Relaxed surfaces of RuPdSbTe3 (Pm)

Miller indices refer to the conventional cell with roughly a = 5.4 Å, b = 4.1 Å, c = 6.5 Å, beta = 90.2°. A slab's termination, or an adsorbate's site, needn't be the most stable one. Unless it was free, the lattice is the bulk crystal's, which may come from another functional.

A (001) slab (2 Pd, 2 Ru, 2 Sb and 6 Te atoms), relaxed in r2SCAN+rVV10 with the first 6 atoms held:
12
Lattice="4.0509 0 0 0 5.4301 0 0 0 25.8632" pbc="T T F"
Te 2.025 1.497 10.512
Ru 0 5.429 11.316
Te 2.025 3.945 12.154
Te 0 1.165 13.709
Pd 2.025 2.834 14.601
Sb 0 4.382 15.486
Te 0 1.297 7.101
Pd 2.025 2.768 8.19
Sb 0 4.384 8.843
Te 2.025 1.684 17.077
Ru 0 0.11 17.696
Te 2.025 4.163 18.684

A (110) slab (5 Pd, 5 Ru, 5 Sb and 15 Te atoms), relaxed in r2SCAN+rVV10 with the first 10 atoms held:
30
Lattice="6.5012 0 0 -0.1281 6.7734 0 0 0 28.8468" pbc="T T F"
Te 2.273 5.885 11.836
Te 0.784 2.417 11.897
Sb 4.125 3.341 13.735
Te 5.586 6.77 13.703
Ru -0.019 2.423 14.419
Pd 3.204 5.776 14.445
Te 2.401 1.534 15.083
Te 0.784 4.839 15.144
Te 5.714 2.419 16.95
Sb 4.125 5.763 16.981
Te 5.529 2.097 7.304
Sb 4.057 5.488 7.289
Pd 3.233 1.057 8.117
Ru 6.283 4.428 8.118
Te 2.254 3.594 8.42
Te 0.777 0.123 8.614
Te 5.558 4.388 10.496
Sb 4.158 0.937 10.56
Ru 6.492 0.001 11.205
Pd 3.189 3.354 11.174
Ru -0.021 4.847 17.64
Pd 3.333 1.429 17.704
Te 2.382 3.955 18.233
Te 0.924 0.459 18.36
Te 5.711 4.709 20.246
Sb 4.258 1.311 20.324
Ru 0.2 0.42 20.733
Pd 3.272 3.764 20.755
Te 0.972 2.749 21.559
Te 2.386 6.236 21.596

A (100) slab (6 Pd, 6 Ru, 6 Sb and 18 Te atoms), relaxed in r2SCAN+rVV10 with the first 16 atoms held:
36
Lattice="7.66 0 0 3.3755 6.8761 0 0 0 30.7057" pbc="T T F"
Pd 9.279 3.395 12.639
Pd 7.137 6.833 12.639
Te 5.815 1.237 13.807
Te 3.673 4.675 13.807
Sb 1.908 1.189 14.166
Sb 7.426 4.627 14.166
Ru 5.425 3.38 15.31
Ru 10.943 6.818 15.31
Te 3.371 2.1 16.42
Te 8.889 5.538 16.42
Te 7.148 2.068 16.827
Te 5.006 5.506 16.827
Pd 9.17 3.327 18.067
Pd 7.028 6.765 18.067
Te 5.706 1.169 19.236
Te 3.564 4.607 19.236
Pd 8.967 3.201 8.028
Te 6.643 1.753 8.132
Te 3.61 4.636 8.342
Sb 2.109 0.859 8.728
Sb 7.218 4.953 8.728
Ru 5.509 3.457 10.038
Ru 3.389 6.861 10.038
Te 3.485 2.087 10.931
Te 8.927 5.647 10.931
Te 7.257 2.135 11.409
Te 5.075 5.548 11.447
Sb 1.777 1.163 19.688
Sb 7.345 4.521 19.688
Ru 5.281 3.313 20.625
Ru 10.819 6.718 20.625
Te 3.123 2.411 21.867
Te 9.058 5.179 21.867
Te 5.166 5.605 22.218
Pd 4.111 0.175 22.507
Te 6.431 1.621 22.481

A (101) slab (4 Pd, 4 Ru, 4 Sb and 12 Te atoms), relaxed in r2SCAN+rVV10 with the first 10 atoms held:
24
Lattice="4.0509 0 0 0 8.3717 0 0 0 30.1048" pbc="T T F"
Ru 0 0.014 12.05
Pd 2.025 4.2 12.105
Te 2.025 1.583 12.706
Sb 0 4.489 13.865
Te 0 7.263 14.464
Te 2.025 1.851 15.641
Ru 0 3.436 16.265
Pd 2.025 7.622 16.321
Te 2.025 5.005 16.921
Sb 0 7.911 18.081
Te 2.025 3.305 7.208
Ru 0 4.861 7.993
Pd 2.025 0.801 8.086
Te 2.025 6.512 8.324
Sb 0 1.05 9.661
Te 0 3.86 10.261
Te 2.025 6.8 11.358
Te 0 2.294 18.656
Te 2.025 5.252 19.821
Pd 2.025 2.636 20.388
Ru 0 6.776 20.377
Te 2.025 0.008 21.312
Sb 0 2.867 22.19
Te 0 5.644 22.778

A (110) slab (3 Pd, 3 Ru, 3 Sb and 9 Te atoms), relaxed in r2SCAN with the first 6 atoms held:
18
Lattice="6.5249 0 0 -0.1264 6.8053 0 0 0 22.3952" pbc="T T F"
Sb 4.139 0.921 10.506
Te 5.611 4.37 10.472
Ru 6.505 0.001 11.193
Pd 3.218 3.368 11.22
Te 0.784 2.426 11.923
Te 2.285 5.914 11.859
Sb 4.077 5.49 7.249
Te 5.551 2.089 7.276
Pd 3.241 1.048 8.066
Ru 6.305 4.43 8.086
Te 2.269 3.598 8.377
Te 0.773 0.104 8.613
Te 5.608 6.67 13.805
Sb 4.133 3.244 13.902
Ru 0.064 2.364 14.302
Pd 3.155 5.705 14.354
Te 0.839 4.694 15.144
Te 2.379 1.402 15.176

A (110) slab (3 Pd, 3 Ru, 3 Sb and 9 Te atoms), relaxed in r2SCAN with the first 10 atoms held:
18
Lattice="6.5249 0 0 -0.1264 6.8053 0 0 0 22.3952" pbc="T T F"
Te 5.551 2.089 6.026
Sb 4.077 5.49 5.999
Pd 3.241 1.048 6.816
Ru 6.305 4.43 6.836
Te 2.269 3.598 7.127
Te 0.773 0.104 7.363
Te 5.611 4.37 9.222
Sb 4.139 0.921 9.256
Ru 6.505 0.001 9.943
Pd 3.218 3.368 9.97
Te 2.267 5.892 10.473
Te 0.808 2.384 10.619
Te 5.604 6.648 12.528
Sb 4.142 3.225 12.622
Ru 0.073 2.342 13
Pd 3.147 5.681 13
Te 0.851 4.668 13.831
Te 2.382 1.365 13.862

A (110) slab (3 Pd, 3 Ru, 3 Sb and 9 Te atoms), relaxed in r2SCAN with the first 10 atoms held:
18
Lattice="6.5249 0 0 -0.1264 6.8053 0 0 0 22.3952" pbc="T T F"
Te 2.379 1.402 5.969
Te 0.839 4.694 6.001
Ru 0.064 2.364 6.843
Pd 3.155 5.705 6.791
Sb 4.133 3.244 7.243
Te 5.608 6.67 7.34
Te 0.784 2.426 9.222
Te 2.285 5.914 9.286
Pd 3.218 3.368 9.925
Ru 6.505 0.001 9.952
Sb 4.16 0.937 10.528
Te 5.568 4.421 10.624
Te 0.773 0.127 12.514
Te 2.255 3.619 12.736
Pd 3.246 1.073 12.989
Ru 6.29 4.453 13.006
Te 5.536 2.117 13.81
Sb 4.067 5.524 13.843

A (110) slab with OH added as an adsorbate (1 H, 1 O, 3 Pd, 3 Ru, 3 Sb and 9 Te atoms), relaxed in r2SCAN with the first 10 atoms held:
20
Lattice="6.5249 0 0 -0.1264 6.8053 0 0 0 22.3952" pbc="T T F"
Te 2.379 1.402 5.969
Te 0.839 4.694 6.001
Ru 0.064 2.364 6.843
Pd 3.155 5.705 6.791
Sb 4.133 3.244 7.243
Te 5.608 6.67 7.34
Te 0.784 2.426 9.222
Te 2.285 5.914 9.286
Pd 3.218 3.368 9.925
Ru 6.505 0.001 9.952
Sb 4.15 0.937 10.525
Te 5.584 4.399 10.61
Te 0.755 0.059 12.532
Te 2.208 3.489 12.653
Ru 6.294 4.369 13.029
Pd 3.208 1.011 13.052
Sb 4.041 5.455 13.699
Te 5.51 2.045 13.887
O 3.724 5.306 15.643
H 4.3 4.641 16.038

A (110) slab with O2H added as an adsorbate (1 H, 2 O, 3 Pd, 3 Ru, 3 Sb and 9 Te atoms), relaxed in r2SCAN with the first 10 atoms held:
21
Lattice="6.5249 0 0 -0.1264 6.8053 0 0 0 22.3952" pbc="T T F"
Te 5.551 2.089 6.026
Sb 4.077 5.49 5.999
Pd 3.241 1.048 6.816
Ru 6.305 4.43 6.836
Te 2.269 3.598 7.127
Te 0.773 0.104 7.363
Te 5.611 4.37 9.222
Sb 4.139 0.921 9.256
Ru 6.505 0.001 9.943
Pd 3.218 3.368 9.97
Te 2.263 5.896 10.474
Te 0.793 2.409 10.663
Te 5.614 6.697 12.504
Sb 4.089 3.303 12.614
Pd 3.132 5.761 12.998
Ru -0.002 2.411 13.135
Te 2.419 1.44 13.907
Te 0.846 4.788 13.88
O 5.886 2.028 14.975
O 5.137 3.13 15.538
H 4.713 2.686 16.287

A (110) slab with O2H added as an adsorbate (1 H, 2 O, 3 Pd, 3 Ru, 3 Sb and 9 Te atoms), relaxed in r2SCAN with the first 10 atoms held:
21
Lattice="6.5249 0 0 -0.1264 6.8053 0 0 0 22.3952" pbc="T T F"
Te 2.379 1.402 5.969
Te 0.839 4.694 6.001
Ru 0.064 2.364 6.843
Pd 3.155 5.705 6.791
Sb 4.133 3.244 7.243
Te 5.608 6.67 7.34
Te 0.784 2.426 9.222
Te 2.285 5.914 9.286
Pd 3.218 3.368 9.925
Ru 6.505 0.001 9.952
Sb 4.149 0.935 10.528
Te 5.584 4.399 10.61
Te 0.738 0.08 12.541
Te 2.198 3.501 12.65
Ru 6.281 4.377 13.036
Pd 3.208 1.023 13.059
Sb 4.024 5.464 13.677
Te 5.511 2.055 13.911
O 3.553 5.31 15.643
O 3.845 3.966 16.111
H 4.599 4.136 16.692

A (001) slab (2 Pd, 2 Ru, 2 Sb and 6 Te atoms), relaxed in r2SCAN with the first 6 atoms held:
12
Lattice="4.0707 0 0 0 5.4551 0 0 0 25.8998" pbc="T T F"
Te 0 1.31 5.861
Pd 2.035 2.784 6.945
Sb 0 4.406 7.595
Te 2.035 1.501 9.275
Ru 0 5.453 10.078
Te 2.035 3.966 10.917
Te 0 1.16 12.454
Pd 2.035 2.831 13.359
Sb 0 4.386 14.251
Te 2.035 1.677 15.848
Ru 0 0.092 16.461
Te 2.035 4.176 17.446

A (001) slab (2 Pd, 2 Ru, 2 Sb and 6 Te atoms), relaxed in r2SCAN with the first 6 atoms held:
12
Lattice="4.0707 0 0 0 5.4551 0 0 0 25.8998" pbc="T T F"
Te 2.035 4.188 5.94
Ru 0 0.106 6.922
Te 2.035 1.69 7.534
Sb 0 4.402 9.137
Pd 2.035 2.847 10.023
Te 0 1.168 10.917
Te 2.035 3.955 12.492
Ru 0 0.028 13.281
Te 2.035 1.515 14.097
Sb 0 4.438 15.786
Pd 2.035 2.816 16.427
Te 0 1.345 17.519

A (001) slab with OH added as an adsorbate (1 H, 1 O, 4 Pd, 4 Ru, 4 Sb and 12 Te atoms), relaxed in r2SCAN with the first 12 atoms held:
26
Lattice="4.0707 5.4551 0 -4.0707 5.4551 0 0 0 25.8998" pbc="T T F"
Te 0 1.31 5.861
Te 0 6.765 5.861
Pd -2.035 2.784 6.945
Pd 2.035 2.784 6.945
Sb 0 4.406 7.595
Sb 0 9.861 7.595
Te -2.035 6.956 9.275
Te 2.035 6.956 9.275
Ru 0 5.453 10.078
Ru 0 10.908 10.078
Te -2.035 3.966 10.917
Te 2.035 3.966 10.917
Te -0.001 1.127 12.476
Te -0.002 6.595 12.46
Pd -2.067 2.81 13.359
Pd 2.06 2.81 13.361
Sb -0.004 4.353 14.25
Sb -0.007 9.836 14.293
Te -2.012 7.127 15.845
Te 2.01 7.123 15.84
Ru -0.003 0.105 16.549
Ru -0.003 5.511 16.456
Te -2.014 4.103 17.459
Te 2.015 4.109 17.459
O 0.027 1.27 18.244
H -0.119 0.746 19.038

A (001) slab with OH added as an adsorbate (1 H, 1 O, 4 Pd, 4 Ru, 4 Sb and 12 Te atoms), relaxed in r2SCAN with the first 12 atoms held:
26
Lattice="4.0707 5.4551 0 -4.0707 5.4551 0 0 0 25.8998" pbc="T T F"
Te -2.035 4.188 5.94
Te 2.035 4.188 5.94
Ru 0 0.106 6.922
Ru 0 5.561 6.922
Te -2.035 7.145 7.534
Te 2.035 7.145 7.534
Sb 0 4.402 9.137
Sb 0 9.857 9.137
Pd -2.035 2.847 10.023
Pd 2.035 2.847 10.023
Te 0 1.168 10.917
Te 0 6.623 10.917
Te -2.035 3.946 12.487
Te 2.035 3.973 12.489
Ru -0.002 0.021 13.287
Ru 0.002 5.476 13.287
Te -2.035 6.992 14.142
Te 2.036 6.961 14.08
Sb -0.056 4.415 15.754
Sb 0.057 9.869 15.753
Pd -2.035 2.769 16.44
Pd 2.035 2.808 16.429
Te -0.051 1.238 17.489
Te 0.052 6.694 17.49
O 2.033 4.025 18.088
H 2.021 3.449 18.862

A (001) slab with O2H added as an adsorbate (1 H, 2 O, 4 Pd, 4 Ru, 4 Sb and 12 Te atoms), relaxed in r2SCAN with the first 12 atoms held:
27
Lattice="4.0707 5.4551 0 -4.0707 5.4551 0 0 0 25.8998" pbc="T T F"
Te 0 1.31 5.861
Te 0 6.765 5.861
Pd -2.035 2.784 6.945
Pd 2.035 2.784 6.945
Sb 0 4.406 7.595
Sb 0 9.861 7.595
Te -2.035 6.956 9.275
Te 2.035 6.956 9.275
Ru 0 5.453 10.078
Ru 0 10.908 10.078
Te -2.035 3.966 10.917
Te 2.035 3.966 10.917
Te 0.004 1.13 12.474
Te -0.003 6.599 12.46
Pd -2.063 2.813 13.358
Pd 2.051 2.818 13.361
Sb -0.007 4.358 14.247
Sb -0.017 9.843 14.285
Te 2.005 7.102 15.823
Te -2.012 7.141 15.856
Ru 0.001 5.513 16.454
Ru -0.012 0.127 16.575
Te -2.004 4.099 17.452
Te 2.008 4.106 17.487
O 0.021 1.264 18.24
O 3.1 6.355 19.222
H -1.236 1.778 19.537

A (001) slab with O2H added as an adsorbate (1 H, 2 O, 4 Pd, 4 Ru, 4 Sb and 12 Te atoms), relaxed in r2SCAN with the first 12 atoms held:
27
Lattice="4.0707 5.4551 0 -4.0707 5.4551 0 0 0 25.8998" pbc="T T F"
Te -2.035 4.188 5.94
Te 2.035 4.188 5.94
Ru 0 0.106 6.922
Ru 0 5.561 6.922
Te -2.035 7.145 7.534
Te 2.035 7.145 7.534
Sb 0 4.402 9.137
Sb 0 9.857 9.137
Pd -2.035 2.847 10.023
Pd 2.035 2.847 10.023
Te 0 1.168 10.917
Te 0 6.623 10.917
Te -2.04 3.945 12.485
Te 2.034 3.968 12.49
Ru -0.005 0.021 13.289
Ru -0.002 5.472 13.28
Te -2.034 6.994 14.147
Te 2.027 6.96 14.082
Sb -0.066 4.415 15.741
Sb 0.047 9.88 15.759
Pd -2.051 2.764 16.445
Pd 2.048 2.832 16.472
Te -0.052 1.244 17.499
Te 0.042 6.674 17.499
O 1.867 4.025 18.149
O 2.672 3.587 19.235
H -0.715 9.732 19.262
